Relaxed structures: I-43d Y2C3(100) on Pm-3m NbO(100)

1 cell of Y2C3(100) on 4 of NbO(100), with [001] along [010]; the film is strained by +2.4% and +2.4% in the plane and −0.9% along its normal. The learned potential PET-MAD placed the film on the substrate, for up to three pairs of terminations. DFT then relaxed up to 6 Å on each side of the interface, with the rest of the substrate held and the rest of the film rigid, and the same atoms of each slab alone.

The interface (36 C, 36 Nb, 36 O and 24 Y atoms), relaxed in r2SCAN+rVV10:
132
Lattice="8.4168 0 0 0 8.4168 0 0 0 38.4" pbc="T T F"
O 2.096 0.006 7
O 6.305 0.006 7
O 4.202 2.11 7.002
O 8.41 2.11 7.002
O 2.096 4.214 7
O 6.305 4.214 7
O 4.202 6.318 7.002
O 8.41 6.318 7.002
Nb 2.103 2.116 7.13
Nb 6.312 2.116 7.13
Nb 2.103 6.325 7.13
Nb 6.312 6.325 7.13
Nb 4.204 2.11 9.023
Nb 8.412 2.11 9.023
Nb 2.101 4.202 9.023
Nb 6.31 4.202 9.023
Nb 4.204 6.319 9.023
Nb 8.412 6.319 9.023
Nb 2.101 8.41 9.023
Nb 6.31 8.41 9.023
O 4.204 0.006 9.192
O 8.413 0.006 9.192
O 4.204 4.214 9.192
O 8.413 4.214 9.192
O 2.093 0.007 11.216
O 6.302 0.007 11.216
O 4.203 2.107 11.217
O 8.412 2.107 11.217
O 2.093 4.215 11.216
O 6.302 4.215 11.216
O 4.203 6.315 11.217
O 8.412 6.315 11.217
Nb 2.101 2.11 11.289
Nb 6.309 2.11 11.289
Nb 2.101 6.318 11.289
Nb 6.309 6.318 11.289
Nb 2.102 0.037 13.299
O 4.205 0.007 13.341
Nb 6.303 0.008 13.346
Nb 4.205 2.108 13.336
Nb 8.414 2.096 13.339
Nb 2.096 4.197 13.315
O 4.206 4.204 13.348
Nb 4.228 6.304 13.293
Nb 8.389 6.307 13.291
O 8.407 8.415 13.347
Nb 6.31 4.209 13.352
O 8.408 4.201 13.352
O 4.218 6.316 15.35
O 8.409 6.311 15.313
Nb 2.079 2.09 15.445
O 4.193 2.136 15.438
O 8.403 2.081 15.439
O 2.094 4.183 15.379
Nb 2.206 6.324 15.426
Nb 6.238 6.319 15.412
O 2.099 8.415 15.381
O 6.297 0.007 15.45
O 6.331 4.213 15.482
Nb 6.31 2.112 15.551
Nb 0.089 6.2 17.293
O 4.115 0.053 17.396
Nb 2.256 4.454 17.444
Nb 4.226 2.19 17.521
Nb 2.089 8.263 17.543
O 0.104 4.138 17.556
O 8.319 8.241 17.551
Nb 8.4 1.994 17.692
Nb 6.326 4.348 17.659
Nb 6.162 8.358 17.709
O 4.275 4.353 17.75
Nb 4.033 6.516 18.285
C 1.772 6.201 18.881
C 2.402 7.415 19.529
C 0.129 1.768 19.689
C 5.803 8.045 19.757
Y 0.49 4.168 19.856
Y 8.312 7.716 19.867
Y 2.629 1.192 20.627
Y 6.077 2.081 20.653
C 0.181 1.571 21.024
C 3.884 3.492 21.017
C 5.697 7.967 21.109
C 2.624 3.667 21.388
Y 6.03 5.459 21.533
Y 2.675 6.15 21.56
C 0.116 5.858 21.659
Y 0.586 3.356 22.881
C 2.389 8.237 22.945
Y 8.227 8.381 22.896
C 0.229 5.871 22.992
C 6.469 3.359 23.106
C 2.532 1.112 23.197
C 6.477 2.024 23.185
Y 4.934 8.338 23.491
Y 3.979 3.256 23.619
C 4.529 5.809 23.559
Y 6.87 5.386 24.827
Y 1.986 6.33 24.849
C 4.428 5.942 24.899
C 1.922 3.807 25.163
C 6.935 7.915 25.153
C 0.616 3.536 25.274
C 8.254 8.111 25.263
Y 1.821 1.217 25.645
C 4.425 1.723 25.62
Y 7.044 2.078 25.625
C 4.622 1.654 26.937
Y 4.054 4.185 26.896
Y 4.875 7.486 26.863
C 6.409 5.528 27.265
C 2.173 6.197 27.262
C 2.386 7.552 27.302
C 6.575 4.184 27.449
Y 8.279 7.49 27.505
Y 0.726 4.11 27.791
C 0.131 1.382 28.203
Y 2.662 1.121 28.84
Y 6.125 2.212 28.793
C 2.925 3.65 29.21
C 0.201 2.168 29.346
C 4.147 4.112 29.505
C 0.114 6.277 29.523
C 4.751 7.612 29.512
Y 6.129 5.498 29.624
Y 2.703 6.277 29.61
C 5.911 8.17 29.677
C 0.307 5.333 30.4
Y 8.218 0.074 30.501
Y 1.181 3.245 31.041
C 2.238 8.245 31.016
C 2.022 0.998 31.446

The strained slab of I-43d Y2C3(100) alone (36 C and 24 Y atoms), relaxed in r2SCAN+rVV10:
60
Lattice="8.4168 0 0 0 8.4168 0 0 0 25.6" pbc="T T F"
C 2.182 6.575 6.561
C 2.524 7.729 6.953
Y 1.197 4.41 7.195
Y 8.38 7.515 7.328
C 0.455 2.284 7.746
C 0.326 1.161 8.4
Y 2.91 1.259 8.434
Y 6.351 2.075 8.528
C 4.311 3.445 8.595
C 6.17 7.79 8.644
C 5.012 8.4 8.617
C 3.056 3.889 8.665
C 0.484 6.036 9.073
Y 2.949 6.383 9.204
Y 6.443 5.349 9.3
Y 0.887 3.249 10.418
C 0.364 5.745 10.419
Y 0.028 8.252 10.439
C 2.288 1.254 10.777
C 7.022 1.919 10.797
C 6.723 3.244 10.771
C 2.604 8.347 10.78
C 4.746 5.821 11.101
Y 4.251 3.386 11.221
Y 5.08 8.288 11.224
Y 7.12 5.339 12.409
Y 2.236 6.283 12.432
C 4.678 5.896 12.481
C 2.173 3.761 12.746
C 7.186 7.869 12.735
C 0.088 8.065 12.845
C 0.867 3.489 12.857
Y 2.071 1.171 13.228
C 4.675 1.677 13.202
Y 7.295 2.031 13.207
Y 5.125 7.439 14.446
C 4.872 1.607 14.519
Y 4.304 4.138 14.478
C 6.66 5.481 14.848
C 2.423 6.151 14.845
C 2.637 7.505 14.885
C 6.826 4.137 15.031
Y 0.113 7.443 15.088
Y 0.976 4.063 15.373
C 0.381 1.335 15.786
Y 2.912 1.074 16.422
Y 6.375 2.166 16.376
C 3.175 3.603 16.793
C 0.451 2.122 16.928
C 4.397 4.065 17.088
C 0.364 6.231 17.105
C 5.001 7.566 17.094
Y 6.379 5.452 17.206
Y 2.954 6.231 17.192
C 6.161 8.123 17.26
C 0.557 5.286 17.982
Y 0.052 0.028 18.084
Y 1.432 3.198 18.624
C 2.488 8.198 18.599
C 2.272 0.951 19.028

The interface (36 C, 36 Nb, 36 O and 24 Y atoms), relaxed in r2SCAN+rVV10:
132
Lattice="8.4168 0 0 0 8.4168 0 0 0 38.4" pbc="T T F"
O 2.096 0.006 7.194
O 6.305 0.006 7.194
O 4.202 2.11 7.196
O 8.41 2.11 7.196
O 2.096 4.214 7.194
O 6.305 4.214 7.194
O 4.202 6.318 7.196
O 8.41 6.318 7.196
Nb 2.103 2.116 7.325
Nb 6.312 2.116 7.325
Nb 2.103 6.325 7.325
Nb 6.312 6.325 7.325
Nb 4.204 2.11 9.217
Nb 8.412 2.11 9.217
Nb 2.101 4.202 9.218
Nb 6.31 4.202 9.218
Nb 4.204 6.319 9.217
Nb 8.412 6.319 9.217
Nb 2.101 8.41 9.218
Nb 6.31 8.41 9.218
O 4.204 0.006 9.386
O 8.413 0.006 9.386
O 4.204 4.214 9.386
O 8.413 4.214 9.386
O 2.093 0.007 11.411
O 6.302 0.007 11.411
O 4.203 2.107 11.411
O 8.412 2.107 11.411
O 2.093 4.215 11.411
O 6.302 4.215 11.411
O 4.203 6.315 11.411
O 8.412 6.315 11.411
Nb 2.101 2.11 11.483
Nb 6.309 2.11 11.483
Nb 2.101 6.318 11.483
Nb 6.309 6.318 11.483
O 4.202 0.002 13.534
O 8.408 0.003 13.546
Nb 0.001 2.111 13.512
Nb 4.217 2.108 13.495
Nb 2.096 4.21 13.51
O 4.2 4.216 13.541
Nb 6.302 4.232 13.505
O 8.411 4.215 13.549
Nb 0.003 6.315 13.534
Nb 4.197 6.321 13.517
Nb 2.095 8.41 13.508
Nb 6.309 8.406 13.506
O 6.279 0.028 15.579
Nb 2.08 2.068 15.625
O 4.173 2.107 15.568
O 8.372 2.069 15.619
Nb 6.303 2.159 15.622
O 2.121 4.218 15.59
O 6.351 4.245 15.615
O 4.177 6.311 15.623
O 8.389 6.316 15.636
O 2.121 8.408 15.602
Nb 2.096 6.322 15.651
Nb 6.269 6.314 15.658
Nb 6.305 8.296 17.607
Nb 0.098 2.024 17.711
Nb 4.473 2.205 17.684
Nb 1.994 3.913 17.662
Nb 0.153 6.277 17.733
O 8.314 8.358 17.69
Nb 2.017 0.085 17.84
O 4.154 0.149 17.793
O 8.361 4.184 17.801
O 4.094 4.294 17.755
Nb 6.28 4.298 17.895
Nb 4.131 6.416 17.926
C 2.048 2.256 19.098
C 5.579 2.76 19.383
C 1.852 1.022 19.778
C 6.149 3.885 19.979
C 4.017 6.561 19.973
Y 4.325 0.589 20.17
Y 3.63 4.157 20.153
Y 6.528 6.069 21.008
Y 1.464 7.229 21.003
C 3.963 6.652 21.312
C 0.331 4.944 21.439
C 7.63 8.416 21.403
C 6.418 0.305 21.756
C 1.516 4.548 21.777
Y 1.487 2.039 22
C 3.932 2.421 22.027
Y 6.36 2.799 22.073
Y 3.52 4.951 23.273
Y 4.37 8.31 23.272
C 3.892 2.41 23.373
C 1.812 8.388 23.448
C 6.089 4.875 23.504
C 6.162 6.206 23.567
C 1.824 7.066 23.59
C 8.154 2.417 23.975
Y 0.173 4.954 24.026
Y 7.739 8.283 24.024
Y 2.178 1.964 25.254
C 8.152 2.521 25.326
Y 5.71 2.909 25.276
C 5.647 0.386 25.591
C 2.243 4.494 25.58
C 4.341 0.114 25.702
C 3.562 4.69 25.69
Y 5.615 6.207 26.011
C 8.136 6.781 26.03
Y 2.291 7.058 26.068
Y 7.701 0.757 27.279
Y 0.131 4.164 27.291
C 8.168 6.654 27.373
C 2.125 2.147 27.71
C 5.921 2.727 27.693
C 1.772 0.814 27.802
C 6.095 4.102 27.761
Y 3.617 4.06 27.977
Y 4.281 0.725 28.061
C 3.766 6.502 28.447
Y 6.34 6.149 29.145
Y 1.309 7.337 29.21
C 3.985 7.217 29.606
C 8.401 4.333 29.949
C 7.019 0.066 29.952
C 8.078 0.849 30.018
Y 1.592 2.272 30.025
Y 6.514 2.854 29.967
C 1.174 4.885 30.038
C 4.165 2.006 30.329
C 3.956 3.297 30.542
Y 3.284 5.375 31.047
Y 4.864 0.008 31.258

The strained slab of I-43d Y2C3(100) alone (36 C and 24 Y atoms), relaxed in r2SCAN+rVV10:
60
Lattice="8.4168 0 0 0 8.4168 0 0 0 25.6" pbc="T T F"
C 5.548 3.171 6.914
C 2.15 2.095 6.99
C 1.755 0.923 7.29
C 5.853 4.345 7.277
Y 4.384 1.077 7.404
Y 3.306 4.169 7.551
C 3.885 7.334 8.052
C 3.715 6.258 8.748
Y 6.273 6.315 8.705
Y 1.353 7.297 8.653
C 7.587 0.071 8.921
C 0.018 5.097 8.879
C 6.375 0.54 9.045
C 1.185 4.564 9.076
C 3.843 2.673 9.425
Y 1.381 2.079 9.523
Y 6.306 3.045 9.499
Y 3.346 4.969 10.718
Y 4.286 8.394 10.666
C 3.742 2.479 10.764
C 1.701 0.008 10.935
C 5.97 5.047 11.002
C 5.68 6.374 11.047
C 1.934 7.101 11.046
C 8.034 2.548 11.388
Y 7.645 0.096 11.509
Y 0.019 5 11.506
Y 2.065 2.057 12.697
Y 5.597 3.001 12.719
C 8.039 2.614 12.769
C 5.534 0.479 13.034
C 2.13 4.587 13.023
C 4.228 0.207 13.145
C 3.449 4.783 13.133
Y 5.502 6.299 13.454
C 8.023 6.874 13.473
Y 2.178 7.15 13.511
Y 7.588 0.849 14.722
Y 0.018 4.257 14.734
C 8.055 6.746 14.816
C 5.809 2.82 15.136
C 1.659 0.907 15.245
C 2.012 2.24 15.153
C 5.982 4.195 15.204
Y 3.504 4.153 15.42
Y 4.168 0.818 15.504
C 3.653 6.595 15.89
Y 6.227 6.242 16.588
Y 1.196 7.429 16.652
C 3.872 7.31 17.049
C 6.906 0.159 17.395
Y 6.401 2.947 17.41
C 8.288 4.426 17.391
C 7.965 0.942 17.461
Y 1.479 2.365 17.468
C 1.061 4.977 17.481
C 4.052 2.099 17.772
C 3.843 3.39 17.985
Y 3.171 5.468 18.49
Y 4.751 0.1 18.701

The interface (36 C, 36 Nb, 36 O and 24 Y atoms), relaxed in r2SCAN+rVV10:
132
Lattice="8.4168 0 0 0 8.4168 0 0 0 38.4" pbc="T T F"
O 2.096 0.006 7.07
O 6.305 0.006 7.07
O 4.202 2.11 7.071
O 8.41 2.11 7.071
O 2.096 4.214 7.07
O 6.305 4.214 7.07
O 4.202 6.318 7.071
O 8.41 6.318 7.071
Nb 2.103 2.116 7.2
Nb 6.312 2.116 7.2
Nb 2.103 6.325 7.2
Nb 6.312 6.325 7.2
Nb 4.204 2.11 9.092
Nb 8.412 2.11 9.092
Nb 2.101 4.202 9.093
Nb 6.31 4.202 9.093
Nb 4.204 6.319 9.092
Nb 8.412 6.319 9.092
Nb 2.101 8.41 9.093
Nb 6.31 8.41 9.093
O 4.204 0.006 9.261
O 8.413 0.006 9.261
O 4.204 4.214 9.261
O 8.413 4.214 9.261
O 2.093 0.007 11.286
O 6.302 0.007 11.286
O 4.203 2.107 11.287
O 8.412 2.107 11.287
O 2.093 4.215 11.286
O 6.302 4.215 11.286
O 4.203 6.315 11.287
O 8.412 6.315 11.287
Nb 2.101 2.11 11.358
Nb 6.309 2.11 11.358
Nb 2.101 6.318 11.358
Nb 6.309 6.318 11.358
Nb 4.201 2.106 13.335
O 4.203 0.001 13.436
Nb 8.409 2.107 13.364
Nb 2.095 4.223 13.373
O 4.203 4.213 13.437
Nb 6.305 4.236 13.39
Nb 4.204 6.314 13.41
Nb 8.409 6.315 13.416
Nb 2.101 8.4 13.386
Nb 6.312 8.412 13.38
O 8.416 0.002 13.451
O 8.408 4.211 13.452
O 4.205 2.105 15.408
O 2.106 0.024 15.535
Nb 2.086 2.107 15.516
Nb 6.32 2.116 15.533
O 8.412 2.103 15.495
O 2.115 4.235 15.451
O 6.298 4.199 15.543
O 4.206 6.316 15.51
O 8.415 6.317 15.523
O 6.283 8.405 15.454
Nb 6.297 6.268 15.596
Nb 2.118 6.367 15.594
Nb 4.174 2.115 17.435
Nb 6.379 0.025 17.494
Nb 2.037 4.202 17.486
O 4.225 0.052 17.614
Nb 0.006 2.113 17.557
O 4.193 4.183 17.616
Nb 8.412 6.321 17.625
Nb 2.093 0.111 17.711
Nb 6.321 4.031 17.744
O 8.412 0.03 17.785
O 0.009 4.202 17.781
Nb 4.205 6.322 17.817
C 4.213 6.32 19.827
Y 4.592 0.306 19.968
Y 3.849 3.914 19.971
Y 6.727 5.932 20.873
Y 1.707 6.723 20.881
C 0.422 4.483 21.171
C 4.223 6.317 21.167
C 8.011 8.167 21.162
C 6.739 0.03 21.4
C 1.683 4.181 21.389
Y 1.73 1.666 21.743
C 4.224 2.13 21.729
Y 6.726 2.527 21.715
Y 3.793 4.637 23.021
Y 4.633 8.011 23.02
C 4.149 2.1 23.068
C 6.346 4.557 23.283
C 2.081 8.052 23.253
C 6.427 5.886 23.354
C 2.13 6.719 23.355
C 8.41 2.1 23.666
Y 0.432 4.609 23.771
Y 7.999 8.001 23.756
Y 2.452 1.714 24.991
C 8.409 2.161 25.028
Y 5.951 2.507 25.005
C 5.923 0.05 25.319
C 2.52 4.158 25.309
C 3.838 4.354 25.419
C 4.617 8.195 25.43
Y 5.822 5.876 25.801
C 0.009 6.383 25.775
Y 2.629 6.737 25.78
Y 8.002 0.41 27.034
Y 0.389 3.791 27.032
C 8.254 6.31 27.095
C 2.307 1.662 27.432
C 6.096 2.512 27.438
C 2.072 0.324 27.569
C 6.334 3.84 27.599
Y 4.668 0.461 27.781
Y 3.727 3.683 27.784
C 4.255 6.262 27.845
Y 6.648 5.92 28.96
Y 1.764 6.75 28.981
C 4.203 6.631 29.122
C 6.663 0.09 29.299
C 1.746 4.205 29.293
C 7.897 0.407 29.605
C 0.526 3.829 29.622
Y 1.653 1.544 29.814
Y 6.738 2.693 29.83
C 4.162 2.282 29.935
Y 4.632 7.982 31.013
Y 3.635 4.626 31.059
C 6.157 4.715 31.145
C 4.135 2.087 31.214
C 2.105 7.902 31.185
C 5.766 5.87 31.49
C 2.471 6.742 31.54

The strained slab of I-43d Y2C3(100) alone (36 C and 24 Y atoms), relaxed in r2SCAN+rVV10:
60
Lattice="8.4168 0 0 0 8.4168 0 0 0 25.6" pbc="T T F"
Y 4.796 0.33 6.915
Y 3.292 3.312 6.963
C 4.1 6.626 7.372
C 3.9 5.39 7.767
Y 6.465 5.633 8.142
C 1.249 3.661 8.242
C 0.069 4.273 8.232
Y 1.538 6.35 8.162
C 7.926 7.747 8.246
C 6.678 8.227 8.335
C 4.043 1.873 8.711
Y 1.617 1.236 8.995
Y 6.558 2.268 8.977
C 4.047 1.72 10.101
Y 3.652 4.195 10.093
Y 4.488 7.654 10.077
C 6.198 4.299 10.435
C 5.888 5.625 10.445
C 2.242 6.26 10.443
C 1.93 7.585 10.361
C 8.274 1.75 10.77
Y 0.259 4.212 10.882
Y 7.863 7.724 10.874
Y 2.337 1.349 12.1
Y 5.791 2.149 12.104
C 8.275 1.789 12.153
C 2.373 3.796 12.397
C 5.777 8.105 12.408
C 3.692 3.992 12.507
C 4.471 7.833 12.519
Y 5.675 5.514 12.89
C 8.279 6.021 12.864
Y 2.482 6.375 12.869
Y 7.855 0.048 14.122
Y 0.243 3.429 14.121
C 8.107 5.948 14.183
C 2.16 1.3 14.521
C 5.949 2.151 14.527
C 6.188 3.478 14.687
C 1.925 8.378 14.657
Y 4.521 0.099 14.869
Y 3.58 3.321 14.873
C 4.109 5.9 14.934
Y 6.501 5.558 16.049
Y 1.617 6.388 16.07
C 4.056 6.269 16.21
C 1.6 3.843 16.381
C 6.516 8.145 16.387
C 7.75 0.045 16.693
C 0.379 3.467 16.71
Y 1.507 1.182 16.903
Y 6.592 2.331 16.919
C 4.016 1.92 17.024
Y 3.488 4.264 18.147
Y 4.486 7.62 18.102
C 6.01 4.353 18.234
C 3.988 1.725 18.302
C 1.958 7.54 18.274
C 5.619 5.508 18.579
C 2.324 6.38 18.629
